Relaxed structures: PbTiO3/Ba0.5Sr0.5TiO3 on Ba0.5Sr0.5TiO3(001)

Each layer is strained to the substrate's lattice, and an alloy is one ordered cell. In a superlattice, the layers' middles were held while the interfaces relaxed.

A superlattice of the two layers (Ba5O72Pb13Sr6Ti24), relaxed in r2SCAN:
120
Lattice="5.586 0 0 0 5.586 0 0 0 47.1968" pbc="T T T"
O 4.212 1.413 0.039
Ti 2.801 2.791 0.003
O 4.21 4.171 0.04
Ti 0.001 5.584 0.003
Sr 0.002 2.792 1.989
O 2.772 2.791 1.978
O 0.016 5.585 1.978
Ba 2.794 5.585 1.972
O 4.211 1.418 3.945
O 4.212 4.166 3.945
O 1.374 1.418 3.958
Ti 2.79 2.792 3.952
O 1.374 4.167 3.958
Ti 0.001 5.585 3.952
Ba 2.793 0 5.925
O 5.583 0 5.925
O 2.797 2.792 5.925
Sr 5.585 2.793 5.927
Ti 0 0 7.898
O 1.375 1.418 7.898
O 4.211 1.418 7.899
Ti 2.793 2.793 7.898
O 1.375 4.168 7.898
O 4.211 4.168 7.898
O 0 0 9.873
Ba 2.793 0 9.873
Sr 0 2.793 9.873
O 2.793 2.793 9.873
Ti 0 0 11.847
O 1.375 1.418 11.848
O 4.211 1.418 11.847
Ti 2.793 2.793 11.847
O 1.375 4.168 11.848
O 4.211 4.168 11.847
O 0 0 13.822
Ba 2.793 0 13.822
Sr 0 2.793 13.822
O 2.793 2.793 13.822
Ti 0.002 0 15.8
O 1.375 1.418 15.794
O 4.212 1.418 15.806
Ti 2.791 2.793 15.8
O 1.375 4.168 15.794
O 4.212 4.168 15.805
O 0.016 0 17.777
Ba 2.796 0 17.787
Sr 0.003 2.793 17.766
O 2.774 2.793 17.776
O 4.215 1.419 19.732
O 4.215 4.168 19.733
Ti 0.006 0 19.755
O 1.382 1.415 19.782
Ti 2.806 2.793 19.755
O 1.382 4.171 19.782
Pb 2.812 0 21.727
O 5.525 0.001 21.71
Sr 0.002 2.793 21.694
O 2.854 2.792 21.71
O 1.385 1.408 23.595
O 1.392 4.184 23.593
Ti 0.014 0 23.659
O 4.192 1.399 23.701
Ti 2.793 2.793 23.659
O 4.199 4.18 23.7
Pb 2.797 0 25.633
Pb 0.004 2.793 25.619
O 2.7 2.793 25.627
O 0.096 5.585 25.628
O 4.192 1.398 27.512
O 4.187 4.193 27.513
Ti 5.582 0 27.591
Ti 2.799 2.793 27.591
O 1.401 1.394 27.667
O 1.396 4.188 27.668
Pb 2.782 0 29.554
O 5.47 0.001 29.555
Pb 0.011 2.793 29.553
O 2.911 2.793 29.555
O 1.392 1.401 31.423
O 1.401 4.194 31.423
Ti 0 0 31.519
Ti 2.793 2.793 31.519
O 4.185 1.392 31.615
O 4.194 4.185 31.615
Pb 2.801 0 33.479
O 2.663 2.792 33.479
Pb 5.578 2.793 33.479
O 0.13 5.585 33.479
O 4.185 1.392 35.343
O 4.194 4.185 35.343
Ti 0 0 35.438
Ti 2.793 2.793 35.438
O 1.392 1.401 35.534
O 1.401 4.194 35.534
Pb 2.785 0 37.398
O 5.456 0.001 37.398
Pb 0.008 2.793 37.398
O 2.923 2.794 37.398
O 1.409 1.384 39.275
O 1.386 4.177 39.276
Ti 5.583 0 39.358
O 4.202 1.408 39.441
Ti 2.797 2.792 39.358
O 4.179 4.2 39.441
O 2.699 2.791 41.318
Pb 5.579 2.792 41.325
O 0.096 5.585 41.318
Pb 2.802 5.585 41.316
O 4.176 1.379 43.222
O 4.198 4.18 43.222
O 1.391 1.402 43.336
Ti 2.787 2.791 43.278
O 1.413 4.203 43.334
Ti 0.011 5.584 43.278
O 2.858 2.791 45.24
Pb 2.809 5.584 45.202
O 5.521 5.583 45.24
Pb 5.581 2.792 45.28
O 1.388 1.406 47.185
O 1.386 4.174 47.186
